Relaxed crystal structures

Ca7Cu16SnS16 (P-3m1), relaxed in r2SCANh:
{"group": "P-3m1", "cell": {"a": 7.821, "c": 13.068}, "sites": [["Ca", "1a", 0, 0, 0], ["Ca", "3e", 0.5, 0, 0], ["Ca", "3f", 0.5, 0, 0.5], ["Cu", "2d", "1/3", "2/3", 0.1882], ["Cu", "2d", "1/3", "2/3", 0.6936], ["Cu", "6i", 0.1662, 0.8338, 0.8138], ["Cu", "6i", 0.1666, 0.8334, 0.3125], ["Sn", "1b", 0, 0, 0.5], ["S", "2d", "1/3", "2/3", 0.3715], ["S", "2d", "1/3", "2/3", 0.8738], ["S", "6i", 0.1669, 0.8331, 0.1286], ["S", "6i", 0.1693, 0.8307, 0.6316]]}

Ca7Cu16ZnS16 (C2), relaxed in r2SCANh:
{"group": "C2", "cell": {"a": 13.499, "b": 7.832, "c": 12.968, "beta": 90.7}, "sites": [["Ca", "2a", 0, 0, 0], ["Ca", "2a", 0, 0.4993, 0], ["Ca", "2b", 0, 0.0071, 0.5], ["Ca", "4c", 0.2486, 0.2524, 0.499], ["Ca", "4c", 0.2497, 0.2487, 0.0005], ["Cu", "4c", 0.083, 0.2564, 0.1865], ["Cu", "4c", 0.0827, 0.7424, 0.1868], ["Cu", "4c", 0.084, 0.2479, 0.688], ["Cu", "4c", 0.0879, 0.7584, 0.6906], ["Cu", "4c", 0.1362, 0.0004, 0.3026], ["Cu", "4c", 0.1649, 0.0019, 0.8135], ["Cu", "4c", 0.1652, 0.4985, 0.3125], ["Cu", "4c", 0.1651, 0.5, 0.7981], ["Zn", "2b", 0, 0.5459, 0.5], ["S", "4c", 0.0825, 0.2507, 0.8714], ["S", "4c", 0.0834, 0.7475, 0.3732], ["S", "4c", 0.0826, 0.7493, 0.8716], ["S", "4c", 0.0844, 0.2504, 0.3709], ["S", "4c", 0.1421, 0.5022, 0.6119], ["S", "4c", 0.1676, 0.0026, 0.6287], ["S", "4c", 0.1683, 0.4996, 0.1277], ["S", "4c", 0.1717, 0.9972, 0.1312]]}

Ca7Cu16ZnS16 (C2), relaxed in r2SCAN:
{"group": "C2", "cell": {"a": 13.408, "b": 7.77, "c": 12.987, "beta": 90.16}, "sites": [["Ca", "2a", 0, 0, 0], ["Ca", "2a", 0, 0.4997, 0], ["Ca", "2b", 0, 0.0079, 0.5], ["Ca", "4c", 0.2487, 0.2538, 0.4994], ["Ca", "4c", 0.2497, 0.2489, 0.0004], ["Cu", "4c", 0.0833, 0.2489, 0.6889], ["Cu", "4c", 0.0836, 0.2512, 0.1894], ["Cu", "4c", 0.0835, 0.7489, 0.1915], ["Cu", "4c", 0.0856, 0.7593, 0.6906], ["Cu", "4c", 0.1648, 0.5002, 0.8067], ["Cu", "4c", 0.1663, 0.0014, 0.8139], ["Cu", "4c", 0.1679, 0.501, 0.3111], ["Cu", "4c", 0.1697, 0.0118, 0.3133], ["Zn", "2b", 0, 0.5437, 0.5], ["S", "4c", 0.0811, 0.745, 0.3755], ["S", "4c", 0.0829, 0.2503, 0.8713], ["S", "4c", 0.0828, 0.2553, 0.3724], ["S", "4c", 0.083, 0.7498, 0.8713], ["S", "4c", 0.1571, 0.5026, 0.6227], ["S", "4c", 0.167, 0.0035, 0.6293], ["S", "4c", 0.1668, 0.4999, 0.1287], ["S", "4c", 0.1677, 0.9972, 0.1332]]}

Ca7Cu16MnS16 (P-3m1), relaxed in r2SCAN:
{"group": "P-3m1", "cell": {"a": 7.758, "c": 12.955}, "sites": [["Ca", "1a", 0, 0, 0], ["Ca", "3e", 0.5, 0, 0], ["Ca", "3f", 0.5, 0, 0.5], ["Cu", "2d", "1/3", "2/3", 0.1862], ["Cu", "2d", "1/3", "2/3", 0.6853], ["Cu", "6i", 0.1662, 0.8338, 0.8091], ["Cu", "6i", 0.1675, 0.8325, 0.3129], ["Mn", "1b", 0, 0, 0.5], ["S", "2d", "1/3", "2/3", 0.3706], ["S", "2d", "1/3", "2/3", 0.8673], ["S", "6i", 0.1621, 0.8379, 0.6246], ["S", "6i", 0.1665, 0.8335, 0.1294]]}

Ca7Cu16MoS16 (C2/m), relaxed in r2SCAN:
{"group": "C2/m", "cell": {"a": 13.505, "b": 7.732, "c": 12.984, "beta": 90.97}, "sites": [["Ca", "2a", 0, 0, 0], ["Ca", "2b", 0, 0.5, 0], ["Ca", "2c", 0, 0, 0.5], ["Ca", "4e", 0.25, 0.25, 0], ["Ca", "4f", 0.25, 0.25, 0.5], ["Cu", "4i", 0.1637, 0, 0.6887], ["Cu", "4i", 0.1692, 0, 0.1863], ["Cu", "4i", 0.3298, 0, 0.3135], ["Cu", "4i", 0.3303, 0, 0.8139], ["Cu", "8j", 0.0795, 0.2514, 0.808], ["Cu", "8j", 0.0846, 0.2548, 0.3148], ["Mo", "2d", 0, 0.5, 0.5], ["S", "4i", 0.1624, 0, 0.8687], ["S", "4i", 0.1658, 0, 0.3704], ["S", "4i", 0.3258, 0, 0.6313], ["S", "4i", 0.3352, 0, 0.1299], ["S", "8j", 0.078, 0.2625, 0.6235], ["S", "8j", 0.0852, 0.2503, 0.1294]]}

Ca7PbCu16S16 (P-3m1), relaxed in r2SCANh:
{"group": "P-3m1", "cell": {"a": 7.831, "c": 13.098}, "sites": [["Ca", "1a", 0, 0, 0], ["Ca", "3e", 0.5, 0, 0], ["Ca", "3f", 0.5, 0, 0.5], ["Pb", "1b", 0, 0, 0.5], ["Cu", "2d", "1/3", "2/3", 0.1883], ["Cu", "2d", "1/3", "2/3", 0.695], ["Cu", "6i", 0.1661, 0.8339, 0.8149], ["Cu", "6i", 0.1669, 0.8331, 0.312], ["S", "2d", "1/3", "2/3", 0.3717], ["S", "2d", "1/3", "2/3", 0.8748], ["S", "6i", 0.167, 0.833, 0.1285], ["S", "6i", 0.1706, 0.8294, 0.6333]]}

Ca7Cu16MgS16 (P-3m1), relaxed in r2SCANh:
{"group": "P-3m1", "cell": {"a": 7.779, "c": 12.957}, "sites": [["Ca", "1a", 0, 0, 0], ["Ca", "3e", 0.5, 0, 0], ["Ca", "3f", 0.5, 0, 0.5], ["Cu", "2d", "1/3", "2/3", 0.1865], ["Cu", "2d", "1/3", "2/3", 0.6852], ["Cu", "6i", 0.1661, 0.8339, 0.8088], ["Cu", "6i", 0.1684, 0.8316, 0.3115], ["Mg", "1b", 0, 0, 0.5], ["S", "2d", "1/3", "2/3", 0.3713], ["S", "2d", "1/3", "2/3", 0.8677], ["S", "6i", 0.1619, 0.8381, 0.6239], ["S", "6i", 0.1665, 0.8335, 0.1284]]}

Ca7Cu16CrS16 (C2/m), relaxed in r2SCANh:
{"group": "C2/m", "cell": {"a": 13.523, "b": 7.758, "c": 12.938, "beta": 90.75}, "sites": [["Ca", "2a", 0, 0, 0], ["Ca", "2b", 0, 0.5, 0], ["Ca", "2c", 0, 0, 0.5], ["Ca", "4e", 0.25, 0.25, 0], ["Ca", "4f", 0.25, 0.25, 0.5], ["Cu", "4i", 0.1661, 0, 0.6878], ["Cu", "4i", 0.1686, 0, 0.1872], ["Cu", "4i", 0.3305, 0, 0.3124], ["Cu", "4i", 0.3315, 0, 0.8119], ["Cu", "8j", 0.0804, 0.2516, 0.8055], ["Cu", "8j", 0.085, 0.2522, 0.3124], ["Cr", "2d", 0, 0.5, 0.5], ["S", "4i", 0.1629, 0, 0.8681], ["S", "4i", 0.1661, 0, 0.3714], ["S", "4i", 0.3289, 0, 0.6284], ["S", "4i", 0.3349, 0, 0.1288], ["S", "8j", 0.0773, 0.2648, 0.6205], ["S", "8j", 0.0847, 0.2503, 0.1281]]}
